Relaxed structures from a DFT study of a Ge vacancy near the interface of SiO2 on Si0.75Ge0.25(001) strained to Si

They can include metastable forms and reference structures, such as a clean host or a free molecule. Learned potentials proposed many of the starting structures, and made any amorphous part.

A periodic cell (Ge19H6O69Si113), relaxed in r2SCAN:
207
Lattice="10.8886 0 0 0 10.8886 0 0.5327 0.1803 30.2467" pbc="T T T"
O 2.826 8.212 0.147
O 8.339 2.724 0.242
Si 4.418 4.131 0.629
Si 1.667 7.116 0.586
Si 3.948 9.334 0.62
Si 1.294 1.298 0.702
Si 9.156 9.121 0.747
Si 7.261 1.579 0.755
Si 9.454 3.796 0.827
Si 7.466 7.395 0.761
Si 2.823 5.429 1.836
Si 5.591 8.223 1.939
Si 2.841 0.057 1.959
Si 5.696 2.784 2.046
Si 8.338 5.54 1.965
Si 0.11 8.216 1.964
Si 8.3 10.868 2.094
Si 0.058 2.626 2.168
Si 4.212 6.791 3.247
Si 4.223 1.424 3.317
Si 1.517 4.082 3.311
Si 1.488 9.571 3.331
Si 7.013 4.165 3.387
Si 9.719 6.816 3.378
Si 6.857 9.573 3.41
Si 9.624 1.301 3.511
Si 2.885 8.189 4.649
Si 2.886 2.775 4.717
Ge 5.536 5.455 4.723
Si 8.307 8.202 4.704
Ge 5.509 0.052 4.795
Si 8.324 2.779 4.779
Ge 0.166 5.416 4.767
Ge 0.146 10.846 4.818
Ge 1.568 6.836 6.134
Ge 6.941 6.842 6.117
Si 4.155 9.527 6.143
Ge 1.528 1.408 6.155
Ge 6.927 1.449 6.178
Si 4.204 4.097 6.158
Si 9.687 4.066 6.187
Si 9.635 9.506 6.157
Si 8.318 5.464 7.51
Si 5.574 8.217 7.514
Si 10.999 8.16 7.51
Si 8.298 10.893 7.519
Si 11.019 2.716 7.587
Si 5.563 2.801 7.58
Si 2.91 5.469 7.572
Si 2.83 10.879 7.558
Si 9.53 6.946 8.848
Si 9.623 1.338 8.935
Si 4.213 1.376 8.863
Si 1.506 4.104 8.889
Si 6.981 4.145 8.925
Si 4.266 6.87 8.936
Si 7.062 9.431 8.851
Si 1.442 9.502 8.905
Ge 10.923 5.5 10.248
Ge 5.612 10.839 10.244
Si 2.894 2.75 10.295
Si 8.303 2.754 10.296
Si 2.854 8.209 10.279
Ge 10.793 10.661 10.335
Ge 5.798 5.665 10.355
Ge 1.455 1.295 11.641
Ge 6.896 1.403 11.698
Si 9.648 4.098 11.697
Si 4.312 4.161 11.665
Ge 1.499 6.799 11.67
Si 9.205 9.078 11.686
Si 4.194 9.565 11.675
Si 7.314 7.171 11.763
Si 11.033 2.715 13.017
Si 2.926 5.438 13.049
Si 10.881 8.061 13.021
Si 5.616 8.257 13
Si 8.178 10.765 12.997
Si 5.541 2.799 13.144
Si 8.351 5.495 13.1
Si 2.851 10.902 13.109
Si 9.612 1.254 14.203
Si 4.299 6.885 14.345
Si 1.397 9.425 14.275
Si 1.563 4.048 14.38
Si 4.17 1.433 14.537
Si 6.983 4.157 14.475
Si 6.838 9.558 14.499
Si 9.67 6.77 14.566
Si 8.372 2.634 15.646
Si 10.898 10.744 15.569
Si 2.801 8.149 15.656
Ge 11.111 5.369 15.838
Ge 5.778 5.74 15.841
Si 8.266 8.221 15.821
Si 3.024 2.982 15.93
Ge 5.529 10.949 15.944
O 1.082 0.873 16.283
Si 10.067 3.573 16.961
Si 7.292 1.18 17.139
Si 4.215 4.605 17.078
Si 1.828 6.569 17.108
Si 3.908 9.607 17.092
Si 9.415 9.766 17.091
Si 0.815 1.985 17.432
O 2.314 2.624 17.426
Ge 6.928 7.191 17.509
O 8.366 10.923 17.631
O 3.048 5.619 17.655
H 2.954 10.487 17.822
H 9.601 3.939 18.311
O 5.025 3.98 18.346
O 6.839 2.041 18.448
O 1.11 7.242 18.407
O 10 8.997 18.422
Si 5.315 8.571 18.601
O 0.341 1.19 18.76
Si 6.333 3.428 19.109
O 7.553 4.503 19.157
O 9.6 6.438 19.173
Si 10.643 7.694 19.155
Si 8.018 6.055 19.381
O 5.909 9.872 19.436
O 4.741 7.545 19.757
Si 10.94 1.241 20.346
O 5.86 3.128 20.608
O 9.349 1.185 20.705
O 11.062 8.149 20.65
O 0.685 2.619 20.873
Si 5.641 10.424 20.942
O 4.656 0.81 21.018
O 7.768 6.362 20.971
O 0.721 10.789 20.98
O 3.27 2.996 21.231
Si 4.563 7.685 21.366
Si 4.726 2.366 21.464
O 7.052 10.898 21.543
O 1.595 4.985 21.622
Si 10.949 9.447 21.61
O 3.04 7.289 21.732
Si 8.606 0.262 21.825
Si 1.789 3.365 21.777
O 4.941 9.213 21.773
O 9.368 9.722 21.859
O 5.526 6.683 22.182
Si 7.026 6.134 22.401
Si 2.333 6.086 22.55
O 7.006 4.574 22.858
O 5.219 2.553 22.997
O 0.797 9.165 23.011
O 8.74 0.982 23.258
O 1.524 2.837 23.279
O 3.481 5.259 23.339
O 7.7 6.993 23.599
O 1.341 6.693 23.665
Si 6.221 3.526 23.825
H 1.979 3.243 24.025
Si 0.668 8.066 24.184
O 10.02 7.757 24.483
Si 8.102 1.225 24.714
O 7.222 2.584 24.672
O 5.36 4.393 24.889
Si 3.932 5.138 24.876
Si 8.582 7.236 24.934
O 7.197 10.819 25.134
O 2.766 4.219 25.539
O 1.363 8.617 25.516
O 4.048 6.596 25.551
O 9.336 1.451 25.735
O 8.72 5.828 25.739
O 7.962 8.384 25.905
O 5.444 8.852 25.94
Si 6.89 9.578 26.142
H 2.82 10.613 26.069
O 0.766 2.712 26.38
Si 4.549 7.685 26.644
Si 2.145 9.451 26.658
Si 2.043 3.589 26.839
Si 10.164 2.254 26.86
O 9.361 3.626 27.206
Si 8.973 5.205 27.214
O 3.257 8.425 27.284
O 3.12 2.639 27.577
O 5.29 4.179 27.646
O 6.935 10.21 27.64
O 1.638 4.812 27.805
O 5.411 6.859 27.751
O 1.093 9.975 27.774
O 10.188 6.051 27.909
O 5.379 1.473 27.963
O 10.355 1.211 28.094
O 7.61 5.378 28.057
Si 4.574 2.844 28.246
Si 6.026 5.47 28.323
Si 6.163 0.259 28.711
Si 0.585 5.56 28.773
Si 11.029 10.792 28.793
O 9.921 9.776 29.415
O 1.383 6.766 29.498
O 5.113 10.218 29.525
H 7.717 7.34 29.572
O 7.231 0.96 29.693
O 4.432 3.139 29.835
O 10.922 4.484 29.837
O 5.769 5.392 29.929
H 2.352 2.434 29.971
O 0.975 0.368 30.093

A periodic cell (Ge19H6O69Si113), relaxed in r2SCAN:
207
Lattice="10.8886 0 0 0 10.8886 0 0.5327 0.1803 30.2467" pbc="T T T"
O 2.822 8.206 0.152
O 8.336 2.717 0.25
Si 4.414 4.128 0.628
Si 1.663 7.11 0.59
Si 3.943 9.327 0.632
Si 1.284 1.286 0.709
Si 9.142 9.105 0.744
Si 7.258 1.573 0.759
Si 9.448 3.788 0.842
Si 7.454 7.379 0.779
Si 2.822 5.425 1.837
Si 2.83 0.047 1.971
Si 5.69 2.781 2.045
Si 8.33 5.526 1.985
Si 0.098 8.207 1.961
Si 5.581 8.216 1.956
Si 8.295 10.853 2.09
Si 0.054 2.616 2.18
Si 4.221 1.422 3.316
Si 1.519 4.08 3.31
Si 4.2 6.784 3.264
Si 1.465 9.559 3.337
Si 7.005 4.147 3.406
Si 9.715 6.813 3.384
Si 6.856 9.568 3.417
Si 9.618 1.274 3.513
Si 2.884 2.769 4.711
Ge 5.535 5.451 4.739
Si 2.854 8.181 4.655
Si 8.304 8.196 4.709
Ge 5.512 0.057 4.789
Si 8.319 2.741 4.783
Ge 0.172 5.416 4.76
Ge 0.129 10.826 4.843
Ge 6.948 6.846 6.131
Si 4.13 9.541 6.109
Ge 1.525 1.403 6.151
Ge 6.935 1.422 6.209
Si 9.702 4.037 6.15
Si 4.197 4.087 6.16
Ge 1.542 6.841 6.162
Si 9.614 9.483 6.194
Si 8.338 5.405 7.456
Si 5.516 8.233 7.46
Si 2.838 10.892 7.55
Si 0.144 2.72 7.578
Si 5.552 2.792 7.579
Si 2.898 5.451 7.567
Si 10.984 8.159 7.556
Si 8.297 10.872 7.568
Si 4.19 1.402 8.889
Si 9.636 1.366 8.933
Si 1.531 4.078 8.914
Si 6.991 4.14 8.89
Si 9.604 6.766 8.871
Si 4.255 6.875 8.894
Si 1.471 9.515 8.903
Si 6.885 9.499 8.876
Si 7.959 7.845 10.189
Si 2.967 2.825 10.3
Si 8.296 2.766 10.296
Ge 10.988 5.411 10.272
Ge 5.953 5.831 10.267
Si 2.867 8.197 10.276
Ge 10.913 10.779 10.316
Ge 5.529 10.899 10.267
Ge 1.537 1.371 11.649
Si 9.402 9.278 11.603
Ge 6.892 1.416 11.7
Si 9.575 4.15 11.716
Si 4.418 4.266 11.656
Ge 1.514 6.793 11.673
Si 4.256 9.481 11.688
Si 11.02 2.739 13.046
Si 5.695 8.088 13.01
Si 10.89 8.078 12.991
Si 8.202 10.777 12.965
Si 5.562 2.828 13.145
Si 2.957 5.453 13.053
Si 8.2 5.553 13.123
Si 2.886 10.873 13.127
Si 9.603 1.26 14.211
Si 1.401 9.418 14.281
Si 1.583 4.057 14.378
Si 4.29 6.885 14.394
Si 6.881 9.498 14.438
Si 4.195 1.433 14.524
Si 6.988 4.145 14.528
Si 9.628 6.788 14.513
Si 10.895 10.744 15.575
Si 8.394 2.626 15.683
Si 2.791 8.161 15.692
Ge 11.108 5.394 15.802
Si 8.284 8.222 15.836
Si 3.039 2.972 15.938
Ge 5.767 5.728 15.887
Ge 5.577 10.926 15.89
O 1.069 0.887 16.277
Si 10.089 3.602 16.964
Si 7.305 1.162 17.149
Si 4.201 4.596 17.115
Si 1.81 6.572 17.127
Si 3.942 9.629 17.076
Si 9.424 9.763 17.114
Si 0.819 1.993 17.436
O 2.328 2.606 17.432
Ge 6.933 7.19 17.52
O 3.013 5.598 17.668
O 8.372 10.91 17.667
H 3.019 10.551 17.795
H 9.635 3.983 18.314
O 6.801 2.027 18.438
O 4.992 3.973 18.397
O 1.1 7.223 18.439
O 10.005 8.989 18.442
Si 5.321 8.58 18.603
O 0.33 1.193 18.756
Si 6.319 3.411 19.121
O 7.54 4.488 19.154
O 9.59 6.428 19.189
Si 10.633 7.682 19.18
Si 8.009 6.039 19.391
O 5.91 9.876 19.448
O 4.726 7.554 19.75
Si 10.938 1.238 20.345
O 5.875 3.097 20.628
O 9.348 1.189 20.713
O 11.043 8.139 20.677
O 0.695 2.611 20.87
O 4.643 0.796 21.041
O 7.765 6.334 20.984
Si 5.639 10.419 20.955
O 0.715 10.781 20.974
O 3.277 2.999 21.235
Si 4.557 7.678 21.362
Si 4.725 2.354 21.479
O 1.591 4.981 21.622
Si 10.942 9.449 21.622
O 7.049 10.903 21.55
O 3.032 7.288 21.731
Si 8.601 0.272 21.835
Si 1.793 3.362 21.777
O 4.951 9.198 21.783
O 9.364 9.734 21.879
O 5.513 6.659 22.165
Si 7.011 6.117 22.409
Si 2.324 6.086 22.549
O 6.994 4.56 22.875
O 5.208 2.541 23.015
O 0.796 9.174 23.023
O 8.725 1 23.265
O 1.526 2.831 23.278
O 3.469 5.259 23.343
O 7.67 6.984 23.611
O 1.329 6.694 23.661
Si 6.206 3.516 23.844
H 1.97 3.243 24.026
Si 0.654 8.064 24.185
O 10 7.756 24.459
Si 8.092 1.224 24.726
O 7.204 2.578 24.7
O 5.339 4.388 24.9
Si 3.916 5.139 24.881
Si 8.57 7.23 24.933
O 7.197 10.81 25.141
O 2.743 4.227 25.544
O 1.334 8.599 25.532
O 4.037 6.598 25.55
O 9.329 1.447 25.743
O 8.726 5.823 25.738
O 7.956 8.375 25.912
O 5.438 8.848 25.944
Si 6.886 9.57 26.148
H 2.797 10.6 26.055
O 0.759 2.705 26.391
Si 4.54 7.682 26.646
Si 2.129 9.443 26.659
Si 2.036 3.583 26.846
Si 10.155 2.248 26.87
O 9.352 3.621 27.214
Si 8.971 5.203 27.215
O 3.247 8.424 27.285
O 3.122 2.632 27.567
O 5.295 4.169 27.649
O 6.928 10.201 27.647
O 1.636 4.794 27.828
O 5.398 6.852 27.752
O 1.089 9.975 27.782
O 10.189 6.043 27.911
O 5.374 1.463 27.972
O 10.345 1.205 28.103
O 7.606 5.386 28.054
Si 4.572 2.838 28.247
Si 6.023 5.466 28.322
Si 6.16 0.251 28.719
Si 0.581 5.553 28.784
Si 11.017 10.783 28.802
O 9.909 9.76 29.412
O 1.381 6.763 29.5
O 5.114 10.212 29.541
H 7.696 7.315 29.595
O 7.232 0.955 29.695
O 4.419 3.139 29.834
O 10.912 4.489 29.856
O 5.767 5.387 29.928
H 2.345 2.412 29.97
O 0.953 0.357 30.109

A periodic cell (Ge19H6O69Si113), relaxed in r2SCAN:
207
Lattice="10.8886 0 0 0 10.8886 0 0.5327 0.1803 30.2467" pbc="T T T"
O 2.815 8.202 0.179
O 8.328 2.713 0.278
Si 1.659 7.103 0.623
Si 4.417 4.117 0.664
Si 3.936 9.324 0.659
Si 1.286 1.29 0.751
Si 7.251 1.568 0.792
Si 7.457 7.385 0.812
Si 9.15 9.117 0.789
Si 9.444 3.782 0.866
Si 2.818 5.419 1.874
Si 2.825 0.039 2.011
Si 8.335 5.528 2.014
Si 0.102 8.204 2.003
Si 5.572 8.213 1.987
Si 5.687 2.772 2.09
Si 8.289 10.861 2.136
Si 0.039 2.609 2.22
Si 4.181 6.789 3.309
Si 4.218 1.406 3.364
Si 1.502 4.078 3.352
Si 6.996 4.162 3.437
Si 9.718 6.81 3.426
Si 1.465 9.557 3.389
Si 6.852 9.558 3.447
Si 9.598 1.294 3.57
Si 2.88 2.771 4.744
Si 2.837 8.173 4.73
Si 8.296 8.186 4.746
Si 8.302 2.779 4.836
Ge 0.163 5.419 4.826
Ge 5.529 5.468 4.777
Ge 5.506 10.911 4.836
Ge 0.111 10.823 4.879
Ge 1.512 1.406 6.168
Ge 6.919 1.425 6.226
Si 4.184 4.108 6.189
Si 9.653 4.092 6.235
Ge 6.938 6.853 6.19
Si 4.152 9.494 6.189
Si 9.6 9.472 6.23
Ge 1.512 6.845 6.267
Si 2.823 10.87 7.547
Si 11.019 2.744 7.577
Si 5.53 2.791 7.581
Si 2.933 5.471 7.649
Si 8.278 5.451 7.594
Si 5.551 8.201 7.594
Si 8.291 10.886 7.573
Si 10.894 8.142 7.667
Si 4.132 1.43 8.856
Si 9.661 1.352 8.911
Si 1.485 4.116 8.917
Si 1.479 9.492 8.906
Si 6.893 9.577 8.949
Si 6.94 4.093 8.963
Si 4.348 6.809 9.07
Si 9.436 6.846 9.092
Ge 5.484 0.102 10.24
Si 8.314 2.708 10.268
Si 2.853 2.772 10.271
Ge 10.952 5.445 10.29
Si 2.882 8.192 10.289
Ge 10.998 10.841 10.295
Si 7.957 8.206 10.548
Ge 5.841 5.476 10.6
Si 9.559 9.496 11.646
Si 4.216 9.577 11.645
Ge 1.532 1.367 11.658
Ge 6.886 1.427 11.703
Si 9.627 4.047 11.674
Si 4.247 4.056 11.674
Ge 1.514 6.801 11.673
Si 5.891 8.235 12.626
Si 8.118 5.374 12.898
Si 11.059 2.738 13.047
Si 2.962 5.447 13.023
Si 10.903 8.111 12.974
Si 8.261 10.88 12.993
Si 2.861 10.88 13.115
Si 5.497 2.746 13.164
Si 4.473 6.929 14.118
Si 9.64 1.321 14.256
Si 9.502 6.779 14.325
Si 1.42 9.412 14.282
Si 6.902 9.52 14.333
Si 1.583 4.09 14.37
Si 4.154 1.388 14.55
Si 6.941 4.11 14.469
Si 2.927 8.125 15.516
Si 10.917 10.746 15.576
Si 8.382 2.672 15.679
Ge 11.021 5.431 15.682
Si 8.257 8.214 15.74
Ge 5.768 5.769 15.765
Ge 5.575 10.876 15.841
Si 3.022 2.97 15.924
O 1.071 0.882 16.316
Si 10.083 3.654 16.938
Si 4.193 4.637 17.007
Si 1.805 6.602 16.956
Si 3.969 9.554 17.023
Si 9.397 9.756 17.045
Si 7.278 1.166 17.093
Si 0.804 2.031 17.429
O 2.317 2.64 17.427
O 2.963 5.598 17.546
Ge 6.947 7.173 17.462
O 8.352 10.914 17.593
H 2.989 10.467 17.677
O 1.09 7.3 18.248
H 9.684 4.049 18.299
O 5.035 4.069 18.284
O 6.752 2.028 18.38
O 9.941 8.985 18.388
Si 5.342 8.548 18.579
O 11.178 1.274 18.762
Si 6.309 3.439 19.049
O 7.566 4.474 19.115
O 9.622 6.424 19.14
Si 10.648 7.693 19.078
Si 8.039 6.029 19.344
O 5.925 9.853 19.416
O 4.758 7.525 19.735
Si 10.911 1.26 20.352
O 5.817 3.146 20.544
O 11.112 8.147 20.561
O 9.323 1.185 20.723
O 0.653 2.619 20.924
O 7.783 6.328 20.938
Si 5.638 10.414 20.916
O 0.703 10.79 20.933
O 4.661 0.807 20.969
O 3.247 2.975 21.219
Si 4.575 7.671 21.344
Si 4.715 2.363 21.421
Si 10.95 9.427 21.54
O 7.04 10.879 21.549
O 1.592 4.973 21.662
O 3.059 7.256 21.718
O 4.921 9.209 21.741
Si 8.6 0.216 21.817
Si 1.783 3.352 21.806
O 9.359 9.673 21.768
O 5.556 6.694 22.168
Si 7.05 6.123 22.378
Si 2.35 6.078 22.57
O 7.006 4.563 22.836
O 5.226 2.544 22.949
O 0.777 9.146 22.951
O 8.767 0.865 23.282
O 1.551 2.815 23.309
O 3.495 5.25 23.36
O 7.743 6.967 23.579
O 1.37 6.713 23.681
Si 6.227 3.501 23.793
H 2.006 3.225 24.052
Si 0.676 8.089 24.166
O 10.036 7.767 24.503
O 7.243 2.549 24.609
Si 8.11 1.187 24.715
O 5.369 4.341 24.883
Si 3.951 5.108 24.895
Si 8.596 7.229 24.932
O 7.182 10.812 25.174
O 1.381 8.698 25.468
O 2.778 4.201 25.568
O 4.083 6.561 25.574
O 9.334 1.446 25.74
O 8.737 5.827 25.751
O 7.948 8.369 25.897
O 5.431 8.84 25.982
Si 6.881 9.562 26.171
H 2.854 10.632 26.158
O 0.765 2.703 26.404
Si 4.539 7.662 26.672
Si 2.143 9.458 26.674
Si 10.158 2.244 26.873
Si 2.043 3.577 26.867
O 9.352 3.617 27.217
Si 8.971 5.199 27.228
O 3.223 8.385 27.284
O 3.114 2.627 27.614
O 5.284 4.167 27.672
O 6.93 10.186 27.675
O 1.63 4.798 27.833
O 5.389 6.849 27.799
O 1.07 9.95 27.787
O 10.182 6.035 27.941
O 5.378 1.457 27.993
O 10.341 1.195 28.104
O 7.6 5.379 28.06
Si 4.573 2.83 28.276
Si 6.02 5.459 28.352
Si 6.158 0.242 28.744
Si 0.578 5.542 28.808
Si 11.025 10.785 28.813
O 1.375 6.747 29.537
O 9.923 9.776 29.459
H 7.713 7.32 29.623
O 5.103 10.209 29.564
O 7.223 0.945 29.73
O 4.438 3.125 29.865
O 10.914 4.468 29.875
O 5.778 5.369 29.96
O 0.992 0.381 30.092
H 2.366 2.453 30.059

A periodic cell (Ge19H6O69Si113, charge +1, net moment 1 μB), relaxed in r2SCAN:
207
Lattice="10.8886 0 0 0 10.8886 0 0.5327 0.1803 30.2467" pbc="T T T"
O 2.828 8.223 0.17
O 8.34 2.737 0.264
Si 4.421 4.135 0.639
Si 1.669 7.124 0.597
Si 3.949 9.347 0.639
Si 1.294 1.308 0.719
Si 7.264 1.589 0.765
Si 9.456 3.807 0.846
Si 7.466 7.41 0.788
Si 9.16 9.133 0.767
Si 2.828 5.441 1.852
Si 2.841 0.07 1.984
Si 8.342 5.553 1.988
Si 0.114 8.227 1.979
Si 5.593 8.245 1.968
Si 5.7 2.796 2.062
Si 8.305 10.882 2.11
Si 0.058 2.636 2.194
Si 4.229 1.44 3.339
Si 1.516 4.104 3.332
Si 4.215 6.805 3.267
Si 7.013 4.181 3.407
Si 9.723 6.837 3.396
Si 1.485 9.582 3.352
Si 6.863 9.602 3.434
Si 9.62 1.311 3.535
Si 2.894 2.798 4.728
Si 2.889 8.205 4.665
Si 8.306 8.219 4.716
Ge 5.525 0.086 4.828
Si 8.326 2.797 4.798
Ge 0.168 5.445 4.791
Ge 5.547 5.479 4.752
Ge 0.137 10.85 4.846
Si 4.168 9.539 6.148
Ge 1.529 1.429 6.151
Ge 6.942 1.496 6.232
Si 4.212 4.12 6.178
Si 9.674 4.095 6.199
Ge 1.574 6.871 6.165
Ge 6.954 6.873 6.151
Si 9.616 9.509 6.19
Si 8.307 5.469 7.54
Si 5.552 8.225 7.535
Si 11.008 8.188 7.534
Si 2.857 10.913 7.535
Si 8.304 10.919 7.548
Si 0.14 2.755 7.567
Si 5.565 2.868 7.637
Si 2.918 5.477 7.59
Si 4.198 1.423 8.876
Si 9.639 1.399 8.911
Si 1.535 4.095 8.901
Si 9.651 6.819 8.888
Si 1.471 9.555 8.871
Si 6.922 9.56 8.889
Si 6.963 4.245 9.034
Si 4.263 6.88 8.977
Si 8.277 8.175 10.202
Si 2.916 2.784 10.278
Si 8.282 2.754 10.293
Ge 11.011 5.424 10.264
Si 2.818 8.22 10.254
Ge 5.523 10.922 10.258
Ge 10.989 10.88 10.286
Ge 5.7 5.722 10.599
Ge 1.556 1.378 11.647
Si 4.18 9.53 11.634
Si 9.585 9.46 11.618
Ge 6.882 1.414 11.702
Si 4.261 4.125 11.71
Si 9.656 4.062 11.663
Ge 1.519 6.791 11.675
Si 5.574 8.002 12.772
Si 10.925 8.099 12.982
Si 8.209 10.787 12.951
Si 11.034 2.685 13.064
Si 8.35 5.33 13.133
Si 2.879 5.397 13.076
Si 2.865 10.873 13.125
Si 5.514 2.761 13.158
Si 9.581 1.25 14.229
Si 4.278 6.838 14.319
Si 1.415 9.411 14.295
Si 6.871 9.369 14.272
Si 1.538 4.021 14.413
Si 4.178 1.377 14.546
Si 6.931 4.109 14.51
Si 9.615 6.8 14.457
Si 10.886 10.725 15.576
Si 8.375 2.623 15.678
Si 2.818 8.131 15.652
Ge 11.057 5.378 15.79
Si 8.237 8.184 15.779
Ge 5.589 10.803 15.794
Ge 5.746 5.726 15.85
Si 3.019 2.929 15.955
O 1.04 0.877 16.289
Si 10.054 3.598 16.976
Si 7.269 1.117 17.092
Si 4.181 4.579 17.088
Si 1.791 6.566 17.084
Si 3.966 9.575 17.055
Si 9.389 9.728 17.072
Si 0.788 1.984 17.448
O 2.303 2.588 17.446
Ge 6.927 7.156 17.505
O 2.979 5.574 17.618
O 8.352 10.889 17.619
H 3.04 10.549 17.697
H 9.611 3.967 18.329
O 6.721 1.988 18.356
O 4.983 3.99 18.371
O 1.079 7.229 18.384
O 9.941 8.932 18.391
Si 5.328 8.555 18.615
O 11.167 1.194 18.758
Si 6.295 3.376 19.086
O 7.532 4.438 19.115
Si 10.609 7.653 19.147
O 9.586 6.382 19.161
Si 8.006 5.986 19.373
O 5.91 9.857 19.445
O 4.738 7.522 19.749
Si 10.915 1.229 20.357
O 5.863 3.053 20.588
O 11.025 8.126 20.632
O 9.327 1.183 20.726
O 0.689 2.594 20.874
O 4.625 0.772 21.03
O 7.749 6.294 20.954
Si 5.629 10.402 20.957
O 0.694 10.761 20.951
O 3.272 2.985 21.222
Si 4.557 7.653 21.366
Si 4.715 2.331 21.467
O 1.585 4.961 21.638
Si 10.923 9.425 21.598
O 7.033 10.896 21.556
O 3.033 7.258 21.721
Si 8.588 0.249 21.843
Si 1.792 3.342 21.785
O 4.94 9.178 21.773
O 9.343 9.704 21.846
O 5.524 6.652 22.173
Si 7.021 6.096 22.401
Si 2.325 6.068 22.561
O 6.994 4.538 22.857
O 5.212 2.526 22.995
O 0.78 9.145 22.99
O 8.739 0.951 23.28
O 1.538 2.797 23.281
O 3.475 5.248 23.351
O 7.708 6.959 23.586
O 1.336 6.689 23.671
Si 6.209 3.497 23.832
H 1.98 3.207 24.032
Si 0.658 8.063 24.183
O 10.011 7.755 24.487
Si 8.098 1.209 24.735
O 7.213 2.562 24.679
O 5.348 4.366 24.894
Si 3.928 5.124 24.888
Si 8.575 7.22 24.932
O 7.193 10.806 25.157
O 1.355 8.635 25.505
O 2.758 4.211 25.552
O 4.054 6.581 25.561
O 8.722 5.818 25.747
O 9.331 1.449 25.754
O 7.939 8.361 25.901
O 5.427 8.852 25.961
H 2.824 10.612 26.089
Si 6.88 9.564 26.158
O 0.762 2.711 26.402
Si 4.536 7.677 26.656
Si 2.136 9.45 26.661
Si 10.158 2.254 26.878
Si 2.041 3.586 26.858
O 9.354 3.626 27.227
Si 8.972 5.206 27.226
O 3.234 8.407 27.288
O 3.12 2.639 27.598
O 5.292 4.181 27.662
O 6.934 10.195 27.66
O 1.64 4.81 27.827
O 5.399 6.862 27.771
O 1.085 9.973 27.783
O 10.188 6.05 27.924
O 5.387 1.474 27.978
O 10.35 1.215 28.116
O 7.609 5.392 28.071
Si 4.578 2.845 28.259
Si 6.025 5.476 28.335
Si 6.169 0.259 28.722
Si 0.587 5.564 28.786
Si 11.033 10.797 28.805
O 9.927 9.783 29.439
O 1.385 6.772 29.514
H 7.708 7.35 29.603
O 5.116 10.231 29.551
O 7.238 0.961 29.709
O 4.44 3.138 29.852
O 10.929 4.499 29.866
O 5.771 5.398 29.945
H 2.356 2.457 30.005
O 0.988 0.377 30.103
